Relaxed structures: amorphous Co31Ni26Fe23B20

A learned potential made each cell by melting and quenching, and DFT then relaxed it at 0 K.

A cell of the glass, with its volume free (B20Co30Fe23Ni26), relaxed in r2SCAN:
99
Lattice="9.9728 0 0 0 9.9728 0 0 0 9.9728" pbc="T T T"
B 7.59 1.488 0.124
Co 7.595 9.032 0.152
Ni 7.848 4.946 0.36
Ni 0.704 9.452 0.537
B 5.982 2.087 0.853
B 3.333 2.988 0.876
Ni 6.537 6.783 0.965
Fe 9.05 7.138 0.963
Ni 4.229 0.996 1.126
Fe 5.271 4.254 1.087
Fe 2.274 5.524 1.163
Co 9.411 1.684 1.275
Ni 1.846 1.475 1.393
Ni 9.881 4.329 1.374
B 3.369 7.412 1.438
B 1.778 3.524 1.506
Ni 5.334 8.67 1.612
Co 7.527 3.007 1.778
Fe 6.82 0.577 1.956
B 7.304 8.275 2.144
Co 3.019 9.197 2.206
Fe 8.968 9.459 2.152
Ni 0.966 7.734 2.318
Co 4.677 6.131 2.425
B 1.209 9.72 2.546
Co 5.124 2.416 2.734
Ni 6.959 5.146 2.709
B 4.793 0.26 2.998
Fe 3.161 3.957 2.988
B 0.301 1.088 3.07
Fe 0.863 2.986 3.207
B 5.189 4.338 3.261
Co 0.915 5.397 3.265
Ni 2.758 6.821 3.416
Fe 8.782 7.114 3.386
Fe 2.933 1.32 3.63
Ni 8.823 4.149 3.665
Co 6.487 7.18 3.677
B 6.157 1.203 3.846
Co 8.398 1.605 3.753
Ni 4.532 8.323 3.866
Fe 9.83 9.322 4.234
Fe 7.185 9.369 4.215
Fe 6.71 3.311 4.313
Fe 2.231 9.066 4.513
B 9.393 5.713 4.819
B 2.245 2.852 4.941
Ni 5.127 5.421 4.916
Co 0.605 1.538 5.09
Co 4.279 2.961 5.135
Co 2.699 4.945 5.089
Co 0.929 7.041 5.077
Fe 4.624 0.192 5.209
Fe 0.56 4.078 5.394
Ni 7.495 5.603 5.362
Fe 3.479 7.119 5.723
Co 8.516 7.992 5.681
Ni 6.483 1.423 5.777
Ni 8.543 2.976 5.96
Ni 5.816 7.946 5.958
Co 8.625 0.519 6.112
Ni 2.664 1.036 6.278
Ni 0.645 9.363 6.41
Ni 6.158 3.766 6.634
B 4.239 4.563 6.583
B 1.454 5.519 6.643
B 2.688 8.942 6.599
Co 9.366 6.149 6.875
B 7.287 6.923 6.897
Co 2.554 3.415 7.047
Co 1.382 7.348 7.402
Fe 0.602 1.797 7.476
Fe 4.782 2.03 7.45
Co 5.482 6.042 7.471
Co 4.408 9.685 7.532
Ni 7.291 9.165 7.566
Co 0.276 4.109 7.658
Co 7.558 1.83 7.809
Ni 7.871 4.646 7.887
Co 3.569 7.55 7.972
Co 1.789 9.632 8.385
Co 2.418 5.415 8.49
Fe 9.501 8.229 8.458
Ni 4.379 4.184 8.614
Co 7.717 6.794 8.798
Co 9.08 0.513 8.888
Fe 5.722 8.086 8.945
Fe 2.961 1.554 8.964
Co 6.492 3.202 9.25
Co 5.823 0.622 9.31
Fe 9.037 3.033 9.341
B 6.088 5.349 9.296
Ni 0.097 5.821 9.265
Co 1.504 3.364 9.536
B 0.828 1.311 9.58
B 4.638 2.522 9.76
Fe 1.798 7.48 9.836
Ni 4.309 6.345 9.92
Ni 3.675 9.005 9.87

A cell of the glass, with its volume free (B20Co32Fe23Ni26), relaxed in r2SCAN:
101
Lattice="10.0413 0 0 0 10.0413 0 0 0 10.0413" pbc="T T T"
Fe 4.912 6.868 0.156
Ni 0.532 4.169 0.256
B 0.161 6.311 0.313
Fe 3.745 4.583 0.402
Co 8.449 5.45 0.413
Co 9.809 1.814 0.506
Fe 6.998 2.376 0.522
Fe 6.183 9.115 0.494
Ni 8.872 7.87 0.778
Ni 1.916 0.16 1.143
Ni 8.095 0.206 1.113
Co 1.198 7.867 1.211
Ni 6.307 4.778 1.322
B 5.12 3.136 1.373
B 10.006 9.541 1.423
Co 3.374 2.16 1.529
Fe 4.092 8.801 1.489
Ni 3.119 6.595 1.838
Co 5.472 1.081 1.858
Fe 6.726 7.202 1.896
Fe 8.787 3.49 2.02
Co 0.981 5.575 2.124
B 4.957 5.976 2.098
Ni 1.394 3.197 2.155
B 3.485 0.379 2.582
B 7.471 1.281 2.682
Co 3.933 4.253 2.705
Co 9.58 0.947 2.825
Ni 8.611 6.015 2.798
Co 6.398 9.324 2.938
Ni 8.943 8.587 2.967
Fe 6.27 3.111 3.094
Ni 2.338 8.614 3.187
Co 1.803 1.039 3.501
Fe 4.609 7.559 3.543
B 0.365 2.583 3.672
Ni 4.03 1.976 3.812
B 7.847 4.396 3.794
Co 6.08 5.479 3.75
Co 2.637 5.877 3.986
Co 0.498 6.978 4.016
Fe 8.33 2.406 4.245
Co 9.954 4.431 4.236
Co 6.24 1.195 4.445
Co 2.169 3.414 4.421
Ni 7.016 7.587 4.408
Ni 4.17 9.749 4.527
Fe 0.614 9.289 4.785
Co 8.145 9.911 4.807
Co 4.561 4.01 4.937
B 8.863 7.97 4.909
B 4.414 6.208 5.039
B 6.094 9.248 5.009
Ni 8.145 5.725 5.254
Fe 0.054 1.534 5.475
B 1.234 5.548 5.507
Fe 2.634 7.778 5.521
Co 2.349 1 5.75
Fe 6.788 3.563 5.662
Ni 4.816 1.779 6.121
B 3.172 2.947 6.11
Ni 5.064 7.923 6.061
B 7.812 1.522 6.153
B 9.76 5.063 6.229
Fe 3.062 5.157 6.251
Ni 5.84 5.668 6.3
Fe 10.006 7.148 6.333
Co 1.188 3.494 6.593
Co 6.531 0.087 6.839
Fe 8.898 3.255 6.826
Fe 7.489 7.829 6.831
Co 9.208 9.548 6.867
Co 3.718 9.605 7.119
Ni 1.398 9.028 7.292
Fe 4.697 3.801 7.435
Fe 7.99 5.485 7.604
Co 1.896 6.708 7.557
Ni 0.742 1.299 7.811
Co 3.124 1.841 7.835
Co 6.643 2.428 7.848
B 5.013 1.004 7.944
B 5.979 6.695 7.936
Co 4.059 6.204 8.155
Fe 0.201 5.203 8.262
Co 5.391 8.566 8.427
Fe 8.515 1.23 8.542
Co 2.504 4.158 8.456
B 0.352 3.051 8.604
Co 9.639 7.46 8.594
Co 7.869 9.139 8.848
B 2.142 0.232 8.892
B 6.323 0.621 9.034
Ni 6.169 4.773 8.977
Ni 8.466 3.562 9.194
Ni 2.82 8.342 9.272
Ni 7.15 7.014 9.437
Fe 4.726 2.564 9.504
Ni 0.25 9.61 9.471
Ni 4.065 0.34 9.672
Ni 1.954 2.197 9.793
Co 2.076 6.144 9.796

A cell of the glass, with its volume free (B20Co30Fe23Ni26), relaxed in r2SCAN:
99
Lattice="9.9732 0 0 0 9.9732 0 0 0 9.9732" pbc="T T T"
B 6.554 2.275 0.038
Co 0.991 6.712 0.032
Co 5.359 0.623 0.145
Co 8.095 0.816 0.129
Ni 0.821 0.469 0.421
Co 5.585 8.269 0.543
B 3.026 3.475 0.739
B 5.388 6.342 0.704
Ni 3.473 7.168 0.786
Fe 3.124 1.346 0.854
Fe 8.33 3.238 1.131
Ni 5.069 2.98 1.205
B 8.174 5.402 1.255
Co 1.146 2.734 1.571
Co 0.071 4.932 1.638
B 9.714 9.205 1.583
Ni 2.38 5.259 1.783
Co 1.561 8.231 1.795
Ni 9.233 7.199 1.916
B 5.727 9.656 1.868
Ni 6.793 1.447 2.03
Co 7.661 9.051 1.972
Co 3.71 9.323 1.962
Co 6.808 6.612 2.157
B 4.752 1.185 2.289
Fe 9.285 1.194 2.254
Fe 4.673 5.155 2.282
Ni 6.774 4.287 2.477
Ni 3.278 3.051 2.731
Ni 1.68 0.619 2.791
B 9.652 3.415 2.887
Fe 4.998 7.621 3.164
Co 5.458 2.695 3.574
Fe 8.629 5.385 3.644
Co 1.073 6.619 3.559
Fe 0.013 8.977 3.631
Ni 7.984 2.735 3.712
Co 1.42 4.124 3.701
Co 5.834 9.805 3.762
Co 2.686 8.443 4.023
Co 3.729 0.974 4.1
B 2.136 2.211 4.11
Co 3.332 5.697 4.091
Co 8.003 0.339 4.162
Fe 7.7 7.836 4.245
Co 0.145 2.052 4.394
Fe 6.06 5.472 4.571
B 6.625 3.237 5.008
B 4.221 7.196 5.1
Ni 3.817 3.398 5.173
Fe 1.688 0.45 5.311
Co 5.648 1.427 5.518
Fe 0.341 4.797 5.527
Co 9.692 7.017 5.49
B 1.143 8.401 5.456
Ni 4.514 9.187 5.582
Co 8.05 4.262 5.816
B 7.782 6.25 5.803
B 2.49 4.807 5.852
Co 2.298 6.842 5.986
Ni 9.428 9.485 5.953
Ni 7.971 1.889 6.085
Co 6.093 7.426 6.14
Fe 1.772 2.778 6.174
Co 6.939 9.564 6.231
B 0.003 1.448 6.297
Ni 4.428 5.591 6.425
Fe 5.689 3.378 6.81
Ni 3.702 1.346 6.896
B 4.164 7.569 6.874
Fe 2.627 9.064 6.976
B 8.924 5.617 7.144
Ni 9.736 3.178 7.321
Ni 8.209 7.668 7.34
Ni 6.923 5.418 7.594
Co 0.939 5.527 7.627
Co 0.72 8.002 7.64
Ni 3.072 4.203 7.703
Ni 1.093 0.662 7.811
Fe 8.717 0.614 7.936
Co 6.249 1.186 7.917
Ni 4.757 9.167 8.062
B 5.015 4.737 8.212
Fe 2.857 6.804 8.406
Co 7.573 3.026 8.47
B 9.429 6.673 8.557
Fe 5.308 6.813 8.621
B 3.753 0.76 8.825
Fe 6.973 9.024 8.843
Fe 2.265 2.306 8.899
Co 4.682 2.75 8.888
Ni 9.016 4.877 9.265
Fe 9.84 2.443 9.536
Ni 2.607 9.114 9.482
Ni 1.5 4.387 9.643
Fe 9.461 8.588 9.597
Fe 7.635 6.912 9.832
Ni 3.983 4.999 9.872
Fe 6.478 4.615 9.961

A cell of the glass, with its volume free (B20Co32Fe23Ni26), relaxed in r2SCAN:
101
Lattice="10.0389 0 0 0 10.0389 0 0 0 10.0389" pbc="T T T"
Co 9.478 1.409 0.129
Ni 1.394 4.14 0.138
B 5.149 6.819 0.14
B 2.264 5.905 0.354
Ni 4.307 1.015 0.51
Ni 4.774 8.723 0.508
Ni 3.695 3.367 0.556
Ni 7.991 6.049 0.706
Co 9.001 8.751 0.674
Fe 2.586 9.39 1.005
Fe 6.82 9.999 1.091
B 0.79 0.362 1.169
Fe 5.675 4.878 1.161
B 9.742 4.961 1.259
B 1.732 7.402 1.328
Co 7.962 3.775 1.647
Co 3.802 6.576 1.647
Co 5.679 2.457 1.668
B 7.892 1.791 1.778
B 2.259 3.703 1.845
Ni 6.263 7.41 1.78
Fe 0.33 2.751 1.875
B 0.698 8.779 2.026
Co 1.591 5.507 2.18
Fe 2.992 1.874 2.338
Co 9.722 6.948 2.285
Fe 9.299 0.46 2.658
Co 4.318 9.929 2.747
Ni 3.931 4.223 2.877
B 5.233 5.828 3.042
Ni 8.095 8.554 2.997
Co 7.353 5.773 3.055
B 6.155 9.089 3.05
Ni 1.646 0.239 3.16
Fe 2.468 7.975 3.209
Ni 6.725 0.948 3.279
Fe 9.45 4.634 3.334
Co 6.279 3.765 3.428
Ni 4.783 7.723 3.632
Ni 8.506 2.476 3.736
B 0.547 1.992 3.796
Fe 1.735 3.809 3.89
Co 4.604 1.927 4.028
Ni 0.293 8.448 4.097
Co 1.126 6.18 4.384
Fe 3.425 5.921 4.614
Co 8.773 6.613 4.662
Fe 6.847 7.945 4.843
Co 2.399 1.826 4.894
Ni 5.791 5.545 4.981
Ni 0.265 0.526 5.099
Ni 5.526 9.967 5.093
B 1.894 7.795 5.234
Co 8.026 4.413 5.346
B 0.011 4.855 5.318
Fe 3.112 9.544 5.325
Ni 7.896 0.724 5.352
Co 3.991 3.687 5.424
Co 6.377 2.696 5.454
Co 0.131 2.831 5.622
Co 8.854 8.716 5.866
Co 4.766 7.685 5.952
Fe 1.897 4.469 6.268
B 8.358 2.551 6.411
Fe 0.218 6.75 6.545
Fe 4.328 1.537 6.746
Co 7.079 6.528 6.745
Co 1.108 9.03 6.713
Co 2.713 7.16 6.937
B 4.822 9.492 6.931
B 5.283 3.482 7.004
Fe 1.872 1.274 7.107
Ni 4.524 5.403 7.053
Ni 6.811 8.997 7.091
Ni 9.552 4.527 7.212
Co 9.458 0.855 7.28
Fe 6.79 1.449 7.385
Co 7.236 3.831 7.692
Fe 3.087 3.445 8.079
Co 9.152 8.286 8.099
Ni 3.189 9.6 8.145
B 1.156 7.69 8.235
Fe 4.907 7.663 8.222
B 8.583 2.367 8.319
Fe 0.663 2.818 8.302
Ni 1.608 5.598 8.337
Co 8.525 6.093 8.465
B 3.636 1.464 8.736
Ni 5.479 0.138 8.755
Co 5.258 2.927 8.928
Ni 6.208 5.693 8.892
Co 7.999 0.073 8.966
Co 0.797 9.604 9.166
Ni 3.886 5.431 9.384
Fe 7.017 7.968 9.446
Fe 2.746 7.63 9.475
Co 9.05 3.982 9.587
B 7.066 4.194 9.795
Co 7.218 2.166 9.865
Ni 1.982 1.634 9.986
Fe 0.249 6.754 9.966
